Relaxed point defects in PbPtBr6 (C2/c)

Each is one defect in a periodic cell, named by the atoms that it adds and removes. Nearby atoms may have rearranged, and its site needn't be the most stable one. Unless it was free, the lattice is the bulk crystal's, which may come from another functional.

Au in place of one Pt atom (AuBr36Pb6Pt5, charge -1, atomic moments summing to 1.7 μB), relaxed in r2SCAN+rVV10:
48
Lattice="-9.7518 0 -0.2306 -0.1077 0 -10.6076 -4.8759 -13.7433 -0.1153" pbc="T T T"
Au -12.295 -11.452 -10.894
Br -8.11 -9.204 -10.771
Pt -7.444 -6.82 -10.763
Br -6.795 -4.426 -10.764
Br -7.98 -0.271 -10.676
Br -9.743 -6.179 -10.097
Br -5.039 -10.855 -10.041
Br -4.83 -1.673 -10.042
Br -6.88 -7.048 -8.36
Br -11.753 -11.561 -8.326
Pb -10.076 -8.591 -8.308
Br -1.99 -2.588 -8.262
Pb -4.914 -13.003 -8.104
Pb -4.962 -3.946 -8.094
Br -7.906 -11.884 -7.865
Br -7.899 -2.622 -7.855
Br -3.111 -7.166 -7.778
Br -9.97 -6.272 -6.286
Br -5.062 -10.795 -6.125
Br -5.013 -1.685 -6.14
Br -12.812 -13.652 -5.641
Br -8.079 -9.085 -5.649
Pt -7.367 -11.453 -5.476
Br -11.674 -9.251 -5.543
Pt -7.33 -2.306 -5.464
Pt -2.531 -6.855 -5.376
Br -6.733 -4.707 -5.408
Br -3.132 -4.455 -5.434
Br -1.779 -0.078 -5.19
Br -9.67 -12.112 -4.827
Br -9.643 -2.886 -4.78
Br -4.85 -7.476 -4.705
Br -11.72 -6.538 -3.214
Br -6.826 -11.022 -3.087
Br -6.746 -1.994 -3.062
Br -12.73 -11.343 -2.856
Pb -9.82 -9.904 -2.846
Pb -4.902 -5.216 -2.751
Pb -9.535 -0.566 -2.758
Br -7.874 -6.576 -2.576
Br -2.974 -2.106 -2.48
Br -9.868 -2.98 -0.97
Br -9.691 -12.049 -0.908
Br -5.032 -7.488 -0.802
Br -11.63 -8.889 -0.391
Br -6.624 -13.7 -0.178
Br -3.067 -4.734 -0.081
Pt -2.417 -2.339 -0.075

Au in place of one Pt atom (AuBr36Pb6Pt5, charge +1), relaxed in r2SCAN+rVV10:
48
Lattice="-9.7518 0 -0.2306 -0.1077 0 -10.6076 -4.8759 -13.7433 -0.1153" pbc="T T T"
Br -11.51 -9.049 -10.765
Pt -7.36 -6.924 -10.761
Br -7.863 -9.352 -10.614
Br -3.124 -4.654 -10.537
Br -4.925 -10.741 -10.184
Br -9.692 -6.352 -10.1
Br -4.951 -1.731 -10.046
Br -11.942 -11.84 -8.441
Br -6.746 -7.008 -8.344
Br -1.98 -2.294 -8.299
Pb -5.218 -13.117 -8.202
Pb -5.207 -4.011 -8.084
Pb -9.764 -8.525 -7.975
Br -7.907 -2.724 -7.926
Br -8.077 -11.762 -7.838
Br -2.903 -7.311 -7.723
Br -5.088 -10.848 -6.257
Br -9.85 -6.247 -6.142
Br -5.097 -1.683 -6.126
Br -12.962 -13.649 -5.804
Pt -12.193 -6.873 -5.559
Br -3.115 -4.497 -5.556
Pt -7.367 -11.456 -5.476
Br -7.913 -9.042 -5.479
Pt -7.418 -2.291 -5.513
Br -11.528 -9.259 -5.383
Br -1.947 -0.127 -5.355
Br -6.748 -4.669 -5.29
Br -9.759 -2.918 -4.923
Br -9.645 -12.067 -4.694
Br -4.763 -7.482 -4.716
Br -6.656 -11.152 -3.116
Br -11.705 -6.436 -3.145
Br -6.953 -1.857 -3.118
Pb -9.841 -0.638 -3.093
Pb -9.529 -9.792 -2.757
Pb -4.656 -5.153 -2.769
Br -12.549 -11.067 -2.745
Br -7.887 -6.865 -2.545
Br -3.112 -2.161 -2.503
Br -9.921 -2.814 -0.969
Br -9.813 -12.166 -0.774
Br -4.913 -7.434 -0.806
Br -6.876 -13.557 -0.351
Au -12.19 -11.453 -0.288
Br -6.739 -4.511 -0.305
Br -8.102 -0.118 -0.306
Pt -2.502 -2.241 -0.085

Au in place of one Pt atom (AuBr36Pb6Pt5, charge -2, atomic moments summing to 0.9 μB), relaxed in r2SCAN+rVV10:
48
Lattice="-9.7518 0 -0.2306 -0.1077 0 -10.6076 -4.8759 -13.7433 -0.1153" pbc="T T T"
Pt -7.485 -6.746 -10.755
Br -8.185 -9.109 -10.713
Br -7.884 -0.268 -10.711
Br -3.178 -4.807 -10.632
Br -5.371 -10.849 -10.017
Br -9.761 -6.118 -10.017
Br -4.757 -1.677 -10.011
Br -11.758 -11.505 -8.371
Pb -10.289 -8.671 -8.36
Br -6.81 -6.886 -8.376
Pb -5.035 -12.935 -8.259
Br -1.898 -2.61 -8.289
Pb -4.979 -3.957 -8.11
Br -7.83 -2.682 -7.892
Br -7.971 -12.115 -7.803
Br -3.134 -7.2 -7.755
Br -5.077 -10.802 -6.186
Br -9.984 -6.297 -6.238
Br -4.981 -1.685 -6.152
Br -8.118 -9.111 -5.839
Br -12.79 -13.66 -5.723
Pt -7.369 -11.448 -5.483
Br -11.701 -9.246 -5.474
Br -3.138 -4.45 -5.463
Pt -7.311 -2.306 -5.5
Pt -2.552 -6.857 -5.351
Br -6.719 -4.712 -5.388
Br -1.742 -0.041 -5.015
Br -9.659 -12.096 -4.781
Br -9.63 -2.869 -4.843
Br -4.882 -7.476 -4.698
Br -6.763 -10.781 -3.165
Br -11.783 -6.486 -3.19
Br -6.729 -1.964 -3.095
Br -12.731 -11.389 -2.829
Pb -9.703 -9.956 -2.712
Pb -4.884 -5.203 -2.744
Pb -9.324 -0.49 -2.726
Br -7.964 -6.551 -2.566
Br -3.054 -2.276 -2.48
Br -9.853 -3.041 -1.065
Br -9.368 -12.042 -0.95
Br -5.106 -7.483 -0.843
Br -11.729 -8.887 -0.376
Au -12.192 -11.45 -0.3
Br -6.684 -4.353 -0.224
Pt -2.377 -2.413 -0.101
Br -1.681 -0.049 -0.141

Au in place of one Pt atom (AuBr36Pb6Pt5, atomic moments summing to 0.8 μB), relaxed in r2SCAN+rVV10:
48
Lattice="-9.7518 0 -0.2306 -0.1077 0 -10.6076 -4.8759 -13.7433 -0.1153" pbc="T T T"
Pt -7.374 -6.871 -10.735
Br -8.147 -0.36 -10.623
Br -7.92 -9.282 -10.492
Br -3.135 -4.702 -10.481
Br -4.897 -10.817 -10.101
Br -9.644 -6.203 -9.989
Br -4.885 -1.68 -9.982
Br -11.741 -11.51 -8.461
Br -6.644 -6.858 -8.36
Pb -10.153 -8.673 -8.257
Br -1.854 -2.26 -8.339
Pb -5.229 -13.228 -8.146
Pb -5.222 -4.074 -8.094
Br -8.012 -11.945 -7.836
Br -7.94 -2.754 -7.841
Br -3.093 -7.354 -7.736
Br -9.937 -6.305 -6.28
Br -5.091 -10.829 -6.243
Br -5.038 -1.688 -6.155
Br -12.871 -13.634 -5.825
Br -8.042 -9.077 -5.684
Br -3.118 -4.497 -5.599
Pt -7.37 -11.458 -5.48
Pt -7.357 -2.277 -5.474
Br -11.622 -9.275 -5.366
Pt -2.503 -6.887 -5.367
Br -6.736 -4.666 -5.238
Br -1.822 -0.094 -5.161
Br -9.673 -2.863 -4.794
Br -9.65 -12.084 -4.715
Br -4.822 -7.474 -4.684
Br -11.667 -6.417 -3.231
Br -6.728 -10.97 -3.124
Br -6.77 -1.805 -3.105
Pb -9.514 -9.685 -2.818
Pb -9.462 -0.488 -2.821
Br -12.749 -11.398 -2.727
Pb -4.631 -5.089 -2.738
Br -8.003 -6.912 -2.503
Br -3.222 -2.298 -2.479
Br -9.971 -2.96 -1.089
Br -9.839 -12.09 -0.856
Br -4.974 -7.484 -0.853
Br -6.813 -13.624 -0.459
Br -11.466 -8.808 -0.451
Br -6.727 -4.462 -0.366
Au -12.19 -11.456 -0.29
Pt -2.486 -2.292 -0.106

Au in place of one Pt atom (AuBr36Pb6Pt5, charge -3), relaxed in r2SCAN+rVV10:
48
Lattice="-9.7518 0 -0.2306 -0.1077 0 -10.6076 -4.8759 -13.7433 -0.1153" pbc="T T T"
Au -12.292 -11.44 -10.892
Pt -7.445 -6.722 -10.717
Br -8.101 -9.099 -10.574
Br -7.973 -0.538 -10.583
Br -3.176 -4.824 -10.522
Br -5.271 -10.981 -10.199
Br -4.74 -1.641 -9.932
Br -9.638 -6.009 -9.832
Pb -10.378 -8.742 -8.442
Br -6.639 -6.786 -8.37
Br -1.738 -2.476 -8.368
Pb -5.01 -13.044 -8.327
Br -11.827 -11.403 -8.305
Pb -5.123 -4.018 -8.109
Br -7.842 -2.71 -7.871
Br -7.98 -12.162 -7.783
Br -3.142 -7.226 -7.752
Br -5.105 -10.806 -6.289
Br -9.979 -6.293 -6.227
Br -4.976 -1.664 -6.144
Br -8.13 -9.119 -5.92
Br -12.776 -13.634 -5.783
Pt -7.365 -11.436 -5.478
Br -3.139 -4.425 -5.54
Pt -7.302 -2.286 -5.483
Br -11.705 -9.239 -5.404
Pt -2.55 -6.843 -5.355
Br -6.713 -4.703 -5.297
Br -1.723 -0.01 -4.92
Br -9.623 -2.836 -4.837
Br -9.625 -12.065 -4.667
Br -4.878 -7.465 -4.699
Br -6.751 -10.712 -3.173
Br -11.764 -6.422 -3.197
Br -6.703 -1.901 -3.088
Br -12.648 -11.469 -2.874
Pb -4.727 -5.114 -2.728
Pb -9.726 -9.831 -2.617
Pb -9.221 -0.392 -2.618
Br -8.122 -6.663 -2.471
Br -3.203 -2.35 -2.475
Br -9.962 -3.126 -1.23
Br -5.115 -7.497 -0.916
Br -9.454 -11.899 -0.753
Br -11.633 -8.596 -0.48
Br -6.678 -4.313 -0.322
Br -1.75 -0.037 -0.263
Pt -2.408 -2.414 -0.125

Au in place of one Pt atom (AuBr36Pb6Pt5, charge +1), relaxed in HSE06:
48
Lattice="-9.7518 0 -0.2306 -0.1077 0 -10.6076 -4.8759 -13.7433 -0.1153" pbc="T T T"
Br -11.518 -9.081 -10.777
Pt -7.369 -6.926 -10.762
Br -7.853 -9.339 -10.622
Br -3.109 -4.633 -10.565
Br -4.904 -10.758 -10.182
Br -9.691 -6.389 -10.125
Br -4.918 -1.732 -10.034
Br -11.956 -11.838 -8.467
Br -6.768 -6.996 -8.363
Br -1.968 -2.284 -8.312
Pb -5.246 -13.102 -8.187
Pb -5.195 -3.993 -8.095
Pb -9.762 -8.489 -7.99
Br -7.912 -2.726 -7.904
Br -8.044 -11.769 -7.831
Br -2.884 -7.323 -7.701
Br -5.104 -10.864 -6.246
Br -9.866 -6.25 -6.146
Br -5.117 -1.704 -6.13
Br -12.968 -13.674 -5.82
Pt -12.185 -6.873 -5.557
Pt -7.368 -11.457 -5.476
Br -7.918 -9.065 -5.496
Br -3.107 -4.523 -5.545
Pt -7.426 -2.292 -5.516
Br -11.518 -9.235 -5.366
Br -6.752 -4.643 -5.301
Br -1.941 -0.105 -5.342
Br -9.744 -2.915 -4.923
Br -9.632 -12.048 -4.706
Br -4.742 -7.463 -4.716
Br -11.703 -6.436 -3.169
Br -6.691 -11.143 -3.124
Br -6.971 -1.843 -3.141
Pb -9.844 -0.674 -3.08
Pb -9.5 -9.806 -2.771
Pb -4.67 -5.171 -2.756
Br -12.534 -11.07 -2.72
Br -7.897 -6.875 -2.53
Br -3.09 -2.174 -2.481
Br -9.922 -2.777 -0.945
Br -9.833 -12.148 -0.772
Br -4.945 -7.432 -0.814
Br -6.883 -13.569 -0.34
Au -12.192 -11.455 -0.29
Br -6.752 -4.531 -0.276
Br -8.097 -0.086 -0.292
Pt -2.493 -2.237 -0.081

Au in place of one Pt atom (AuBr36Pb6Pt5, atomic moments summing to 0.8 μB), relaxed in HSE06:
48
Lattice="-9.7518 0 -0.2306 -0.1077 0 -10.6076 -4.8759 -13.7433 -0.1153" pbc="T T T"
Pt -7.377 -6.87 -10.739
Br -8.138 -0.339 -10.629
Br -7.92 -9.262 -10.518
Br -3.135 -4.681 -10.495
Br -4.879 -10.852 -10.09
Br -9.633 -6.221 -9.997
Br -4.868 -1.696 -9.983
Br -11.738 -11.505 -8.487
Br -6.66 -6.85 -8.38
Br -1.856 -2.274 -8.352
Pb -10.141 -8.627 -8.262
Pb -5.242 -13.211 -8.138
Pb -5.222 -4.035 -8.097
Br -7.988 -11.953 -7.819
Br -7.925 -2.767 -7.825
Br -3.06 -7.359 -7.721
Br -9.951 -6.319 -6.275
Br -5.104 -10.854 -6.24
Br -5.057 -1.709 -6.154
Br -12.872 -13.66 -5.842
Br -8.04 -9.102 -5.693
Br -3.126 -4.523 -5.61
Pt -7.37 -11.457 -5.479
Pt -7.36 -2.279 -5.476
Pt -2.499 -6.885 -5.365
Br -11.62 -9.249 -5.349
Br -6.728 -4.639 -5.228
Br -1.823 -0.068 -5.15
Br -9.659 -2.849 -4.798
Br -9.637 -12.058 -4.719
Br -4.802 -7.453 -4.686
Br -11.682 -6.401 -3.247
Br -6.753 -10.962 -3.139
Br -6.802 -1.801 -3.121
Pb -9.501 -9.702 -2.825
Pb -9.473 -0.536 -2.816
Br -12.751 -11.405 -2.701
Pb -4.632 -5.128 -2.737
Br -8 -6.898 -2.491
Br -3.205 -2.307 -2.46
Br -9.981 -2.943 -1.08
Br -9.858 -12.057 -0.867
Br -4.992 -7.467 -0.852
Br -6.814 -13.646 -0.433
Br -11.475 -8.826 -0.445
Br -6.726 -4.484 -0.352
Au -12.191 -11.455 -0.29
Pt -2.484 -2.294 -0.102

Au in place of one Pt atom (AuBr36Pb6Pt5, charge -1, atomic moments summing to 1.7 μB), relaxed in HSE06:
48
Lattice="-9.7518 0 -0.2306 -0.1077 0 -10.6076 -4.8759 -13.7433 -0.1153" pbc="T T T"
Au -12.297 -11.452 -10.894
Br -8.102 -9.182 -10.769
Pt -7.441 -6.82 -10.76
Br -7.982 -0.257 -10.699
Br -9.722 -6.185 -10.096
Br -5.027 -10.856 -10.04
Br -4.814 -1.687 -10.044
Br -6.884 -7.043 -8.376
Br -11.769 -11.563 -8.335
Pb -10.084 -8.567 -8.311
Br -2.009 -2.592 -8.283
Pb -4.913 -12.973 -8.113
Pb -4.968 -3.918 -8.092
Br -7.874 -11.897 -7.848
Br -3.083 -7.181 -7.765
Br -7.867 -2.638 -7.84
Br -9.985 -6.286 -6.275
Br -5.077 -10.804 -6.11
Br -5.029 -1.697 -6.127
Br -12.815 -13.674 -5.652
Br -8.079 -9.109 -5.663
Pt -7.367 -11.454 -5.476
Br -11.672 -9.229 -5.531
Pt -7.332 -2.302 -5.463
Pt -2.53 -6.858 -5.378
Br -6.728 -4.682 -5.392
Br -3.135 -4.478 -5.449
Br -1.779 -0.054 -5.175
Br -9.657 -12.101 -4.841
Br -9.627 -2.873 -4.792
Br -4.833 -7.464 -4.717
Br -11.75 -6.522 -3.23
Br -6.86 -11.009 -3.104
Br -6.774 -1.98 -3.076
Br -12.715 -11.343 -2.846
Pb -9.822 -9.932 -2.838
Pb -4.895 -5.244 -2.752
Pb -9.527 -0.593 -2.756
Br -7.855 -6.572 -2.556
Br -2.972 -2.111 -2.464
Br -9.888 -2.975 -0.97
Br -9.707 -12.047 -0.91
Br -5.046 -7.473 -0.798
Br -11.626 -8.904 -0.369
Br -6.632 -13.72 -0.181
Br -6.688 -4.446 -0.158
Br -3.067 -4.713 -0.078
Pt -2.417 -2.339 -0.08

Au in place of one Pt atom (AuBr36Pb6Pt5, charge -2, atomic moments summing to 0.9 μB), relaxed in HSE06:
48
Lattice="-9.7518 0 -0.2306 -0.1077 0 -10.6076 -4.8759 -13.7433 -0.1153" pbc="T T T"
Br -8.176 -9.087 -10.712
Pt -7.477 -6.746 -10.75
Br -7.9 -0.266 -10.714
Br -3.173 -4.786 -10.636
Br -5.388 -10.87 -10.019
Br -9.736 -6.128 -10.012
Br -4.749 -1.686 -10.016
Br -11.77 -11.484 -8.375
Pb -10.293 -8.673 -8.367
Br -6.799 -6.882 -8.392
Pb -5.027 -12.915 -8.269
Br -1.909 -2.607 -8.315
Pb -4.992 -3.937 -8.113
Br -7.819 -2.676 -7.869
Br -7.95 -12.115 -7.785
Br -3.136 -7.204 -7.737
Br -5.091 -10.815 -6.177
Br -10.009 -6.317 -6.25
Br -4.992 -1.694 -6.148
Br -8.108 -9.139 -5.866
Br -12.785 -13.676 -5.725
Pt -7.368 -11.45 -5.484
Br -11.708 -9.23 -5.473
Br -3.14 -4.474 -5.477
Pt -7.302 -2.302 -5.495
Pt -2.559 -6.861 -5.359
Br -6.72 -4.688 -5.376
Br -1.752 -0.018 -4.985
Br -9.645 -12.084 -4.79
Br -9.604 -2.845 -4.834
Br -4.869 -7.465 -4.704
Br -6.789 -10.784 -3.183
Br -11.794 -6.487 -3.215
Br -6.727 -1.957 -3.117
Br -12.721 -11.417 -2.826
Pb -9.713 -9.98 -2.701
Pb -4.869 -5.221 -2.74
Pb -9.321 -0.487 -2.718
Br -7.953 -6.552 -2.538
Br -3.062 -2.278 -2.462
Br -9.879 -3.029 -1.071
Br -9.349 -12.027 -0.949
Br -5.115 -7.472 -0.837
Br -11.715 -8.889 -0.371
Au -12.19 -11.45 -0.298
Br -6.688 -4.373 -0.218
Pt -2.386 -2.413 -0.102
Br -1.687 -0.071 -0.143

Au in place of one Pt atom (AuBr36Pb6Pt5, charge -3), relaxed in HSE06:
48
Lattice="-9.7518 0 -0.2306 -0.1077 0 -10.6076 -4.8759 -13.7433 -0.1153" pbc="T T T"
Au -12.293 -11.439 -10.893
Pt -7.434 -6.714 -10.714
Br -8.1 -9.06 -10.585
Br -7.982 -0.568 -10.611
Br -3.181 -4.799 -10.544
Br -5.314 -10.957 -10.197
Br -4.739 -1.659 -9.936
Br -9.603 -6.016 -9.822
Pb -10.407 -8.785 -8.47
Pb -4.964 -12.967 -8.367
Br -6.617 -6.781 -8.391
Br -1.756 -2.493 -8.394
Br -11.818 -11.391 -8.273
Pb -5.119 -3.987 -8.109
Br -7.941 -12.163 -7.764
Br -7.835 -2.721 -7.843
Br -3.136 -7.223 -7.715
Br -5.106 -10.826 -6.246
Br -10.003 -6.306 -6.233
Br -4.985 -1.691 -6.145
Br -8.122 -9.144 -5.94
Br -12.775 -13.684 -5.8
Pt -7.365 -11.437 -5.478
Br -3.135 -4.446 -5.545
Pt -7.299 -2.297 -5.485
Br -11.706 -9.189 -5.385
Pt -2.553 -6.833 -5.354
Br -6.716 -4.684 -5.293
Br -6.608 -13.73 -5.014
Br -9.6 -2.823 -4.832
Br -9.624 -12.048 -4.709
Br -4.868 -7.438 -4.697
Br -6.79 -10.711 -3.191
Br -11.771 -6.412 -3.225
Br -6.711 -1.905 -3.125
Br -12.659 -11.482 -2.907
Pb -4.731 -5.144 -2.728
Pb -9.772 -9.909 -2.58
Pb -9.193 -0.348 -2.593
Br -3.229 -2.352 -2.451
Br -8.103 -6.644 -2.445
Br -9.998 -3.118 -1.243
Br -5.116 -7.476 -0.909
Br -9.413 -11.923 -0.756
Br -11.621 -8.565 -0.453
Br -6.672 -4.336 -0.298
Br -1.75 -0.076 -0.25
Pt -2.419 -2.422 -0.126

Tl in place of one Pb atom (Br36Pb5Pt6Tl, charge -1), loosely relaxed in r2SCAN+rVV10:
48
Lattice="-9.7518 0 -0.2306 -0.1077 0 -10.6076 -4.8759 -13.7433 -0.1153" pbc="T T T"
Pt -7.426 -6.873 -10.765
Br -7.97 -0.108 -10.729
Br -7.992 -9.287 -10.596
Br -3.189 -4.778 -10.596
Br -4.939 -1.729 -10.155
Br -4.873 -10.844 -10.099
Br -9.728 -6.304 -10.043
Br -11.673 -11.461 -8.54
Br -6.71 -6.892 -8.392
Br -2.105 -2.481 -8.319
Tl -5.159 -13.402 -8.069
Pb -10.014 -8.784 -8.136
Pb -5.131 -3.962 -8.11
Br -8.027 -11.732 -7.761
Br -3.019 -7.351 -7.76
Br -7.942 -2.697 -7.845
Br -9.913 -6.266 -6.295
Br -5.044 -1.656 -6.176
Br -5.03 -10.83 -6.078
Br -12.845 -13.625 -5.698
Br -7.95 -8.983 -5.606
Pt -12.222 -6.873 -5.615
Br -3.125 -4.491 -5.587
Pt -7.35 -2.276 -5.46
Pt -7.347 -11.382 -5.403
Br -11.563 -9.249 -5.384
Br -6.72 -4.677 -5.307
Br -1.896 -0.03 -5.027
Br -9.653 -2.867 -4.758
Br -9.675 -11.977 -4.719
Br -4.783 -7.47 -4.703
Br -11.676 -6.399 -3.234
Br -6.756 -1.886 -3.083
Br -6.752 -10.929 -3.024
Pb -9.463 -9.646 -2.771
Pb -4.686 -5.091 -2.758
Pb -9.487 -0.438 -2.808
Br -12.817 -11.404 -2.739
Br -3.064 -2.366 -2.557
Br -8.007 -6.815 -2.546
Br -9.854 -12.038 -0.954
Br -5.027 -7.493 -0.891
Br -9.908 -2.94 -0.94
Br -11.613 -9.027 -0.471
Br -6.797 -13.703 -0.424
Pt -12.197 -11.434 -0.337
Br -6.758 -4.471 -0.329
Pt -2.499 -2.365 -0.138

Tl in place of one Pb atom (Br36Pb5Pt6Tl, charge +1), relaxed in r2SCAN+rVV10:
48
Lattice="-9.7518 0 -0.2306 -0.1077 0 -10.6076 -4.8759 -13.7433 -0.1153" pbc="T T T"
Pt -12.304 -11.441 -10.724
Br -8.005 -9.267 -10.71
Pt -2.42 -2.178 -10.601
Br -9.704 -6.206 -10.286
Br -2.951 -4.59 -10.342
Br -7.94 -0.051 -10.004
Br -4.725 -1.645 -9.859
Br -4.824 -10.775 -9.781
Br -11.504 -11.157 -8.389
Br -6.834 -6.967 -8.395
Pb -9.966 -8.42 -8.278
Tl -5.331 -13.12 -8.205
Br -1.608 -2.012 -8.243
Pb -5.213 -4.177 -8.097
Br -7.931 -3.007 -7.964
Br -7.975 -12.022 -7.88
Br -3.032 -7.334 -7.732
Br -5.12 -11 -6.17
Br -9.907 -6.244 -6.242
Br -5.138 -1.73 -6.244
Br -8.184 -0.033 -6.04
Br -8.009 -9.115 -5.714
Pt -12.221 -6.859 -5.581
Br -3.128 -4.469 -5.597
Pt -7.45 -2.363 -5.613
Pt -7.448 -11.525 -5.499
Br -11.591 -9.236 -5.306
Br -6.734 -4.703 -5.251
Br -2.026 -0.18 -5.163
Br -9.766 -2.963 -4.93
Br -9.773 -12.043 -4.781
Br -4.782 -7.495 -4.684
Br -6.917 -1.746 -3.251
Br -11.642 -6.362 -3.204
Br -6.853 -11.063 -3.133
Pb -9.72 -0.634 -3.037
Pb -9.527 -9.647 -2.867
Pb -4.658 -5.214 -2.76
Br -7.825 -6.809 -2.632
Br -12.993 -11.703 -2.47
Br -3.089 -2.276 -2.341
Br -9.771 -2.781 -0.987
Br -9.925 -12.056 -0.899
Br -4.924 -7.495 -0.771
Br -11.658 -9.07 -0.604
Br -6.677 -13.517 -0.413
Br -6.622 -4.466 -0.337
Pt -7.263 -6.869 -0.218

Tl in place of one Pb atom (Br36Pb5Pt6Tl, atomic moments summing to 0.8 μB), loosely relaxed in r2SCAN+rVV10:
48
Lattice="-9.7518 0 -0.2306 -0.1077 0 -10.6076 -4.8759 -13.7433 -0.1153" pbc="T T T"
Pt -12.3 -11.426 -10.882
Pt -7.402 -6.883 -10.771
Br -7.986 -9.29 -10.595
Br -8.009 -0.084 -10.558
Br -3.086 -4.696 -10.439
Br -9.719 -6.266 -10.131
Br -4.857 -10.806 -10.024
Br -4.85 -1.7 -9.968
Br -11.644 -11.387 -8.486
Br -6.773 -6.911 -8.367
Br -1.808 -2.204 -8.321
Tl -5.302 -13.228 -8.194
Pb -10.075 -8.669 -8.195
Pb -5.268 -4.128 -8.089
Br -7.958 -2.835 -7.852
Br -8.086 -11.905 -7.786
Br -3.069 -7.361 -7.73
Br -9.926 -6.257 -6.304
Br -5.093 -10.88 -6.214
Br -5.069 -1.703 -6.199
Br -12.902 -13.675 -5.895
Br -7.995 -9.057 -5.665
Pt -12.227 -6.871 -5.595
Br -3.13 -4.489 -5.607
Pt -7.38 -11.455 -5.453
Pt -7.376 -2.302 -5.492
Br -11.576 -9.253 -5.356
Br -6.728 -4.685 -5.226
Br -1.891 -0.097 -5.096
Br -9.686 -2.883 -4.786
Br -9.673 -12.049 -4.687
Br -4.776 -7.499 -4.656
Br -11.627 -6.378 -3.229
Br -6.719 -10.96 -3.1
Br -6.786 -1.788 -3.13
Pb -9.505 -0.444 -2.908
Pb -9.456 -9.662 -2.799
Br -12.81 -11.445 -2.686
Pb -4.615 -5.123 -2.714
Br -7.926 -6.87 -2.565
Br -3.161 -2.353 -2.454
Br -9.882 -2.868 -1.025
Br -9.87 -12.058 -0.9
Br -4.972 -7.495 -0.805
Br -6.795 -13.618 -0.498
Br -11.588 -9.026 -0.485
Br -6.714 -4.474 -0.342
Pt -2.437 -2.281 -0.083

Sb in place of one Pt atom (Br36Pb6Pt5Sb, charge +1), loosely relaxed in r2SCAN+rVV10:
48
Lattice="-9.7518 0 -0.2306 -0.1077 0 -10.6076 -4.8759 -13.7433 -0.1153" pbc="T T T"
Sb -12.297 -11.455 -10.894
Br -8.016 -9.266 -10.699
Pt -2.548 -2.306 -10.645
Br -7.995 -0.216 -10.552
Br -3.141 -4.707 -10.531
Br -9.744 -6.246 -10.161
Br -4.866 -1.699 -10.003
Br -4.924 -10.82 -9.947
Br -11.566 -11.437 -8.427
Br -6.818 -6.949 -8.397
Br -1.941 -2.404 -8.235
Pb -9.932 -8.466 -8.134
Pb -5.209 -4.05 -8.085
Pb -5.346 -13.39 -8.031
Br -7.959 -11.849 -7.858
Br -7.98 -2.801 -7.867
Br -3.009 -7.284 -7.726
Br -9.887 -6.2 -6.257
Br -5.121 -1.688 -6.182
Br -5.027 -10.937 -6.145
Br -12.965 -13.703 -5.816
Br -7.882 -9.036 -5.641
Pt -12.197 -6.826 -5.575
Pt -7.368 -11.453 -5.477
Br -3.137 -4.451 -5.543
Pt -7.414 -2.332 -5.492
Br -11.52 -9.197 -5.368
Br -6.725 -4.707 -5.293
Br -1.974 -0.127 -5.199
Br -9.708 -11.971 -4.811
Br -9.726 -2.956 -4.813
Br -4.738 -7.471 -4.653
Br -11.629 -6.357 -3.201
Br -6.77 -11.059 -3.098
Br -6.854 -1.872 -3.11
Pb -9.382 -9.521 -2.925
Pb -9.684 -0.688 -2.936
Br -12.917 -11.467 -2.754
Pb -4.651 -5.111 -2.749
Br -7.915 -6.76 -2.606
Br -3.049 -2.207 -2.44
Br -9.813 -12.087 -1.009
Br -9.871 -2.913 -0.916
Br -4.994 -7.462 -0.831
Br -11.617 -8.951 -0.52
Br -6.718 -13.638 -0.257
Br -6.721 -4.452 -0.308
Pt -7.314 -6.854 -0.194

Sb in place of one Pt atom (Br36Pb6Pt5Sb, charge -1), relaxed in r2SCAN+rVV10:
48
Lattice="-9.7518 0 -0.2306 -0.1077 0 -10.6076 -4.8759 -13.7433 -0.1153" pbc="T T T"
Sb -12.28 -11.455 -10.862
Br -8.123 -9.127 -10.789
Pt -7.415 -6.76 -10.753
Br -6.734 -4.374 -10.742
Br -7.984 -0.395 -10.638
Br -1.819 -0.002 -10.647
Br -5.157 -10.89 -9.959
Br -9.669 -6.066 -10.001
Br -4.774 -1.658 -9.962
Br -6.798 -7.029 -8.368
Pb -10.049 -8.512 -8.319
Br -1.907 -2.652 -8.269
Br -11.684 -11.581 -8.2
Pb -5.018 -13.104 -8.063
Pb -4.937 -3.98 -8.067
Br -7.94 -11.985 -7.831
Br -3.074 -7.06 -7.778
Br -7.866 -2.65 -7.847
Br -9.928 -6.242 -6.252
Br -5.062 -10.837 -6.157
Br -5.012 -1.689 -6.103
Br -8.056 -9.094 -5.692
Br -12.829 -13.697 -5.613
Br -11.654 -9.205 -5.597
Pt -7.365 -11.462 -5.467
Pt -7.326 -2.339 -5.453
Pt -2.5 -6.813 -5.369
Br -6.704 -4.734 -5.412
Br -3.105 -4.412 -5.386
Br -1.803 -0.093 -5.134
Br -9.667 -12.087 -4.782
Br -9.649 -2.923 -4.806
Br -4.817 -7.463 -4.719
Br -11.692 -6.548 -3.207
Br -6.782 -10.951 -3.109
Br -12.727 -11.262 -2.966
Br -6.767 -2.048 -3.045
Pb -9.833 -9.832 -2.888
Pb -4.898 -5.195 -2.752
Pb -9.57 -0.646 -2.784
Br -7.885 -6.472 -2.551
Br -3.017 -2.099 -2.446
Br -9.895 -3.059 -1.057
Br -9.556 -12.001 -0.951
Br -5.04 -7.493 -0.844
Br -11.603 -8.739 -0.392
Br -3.068 -4.763 -0.077
Pt -2.398 -2.374 -0.063
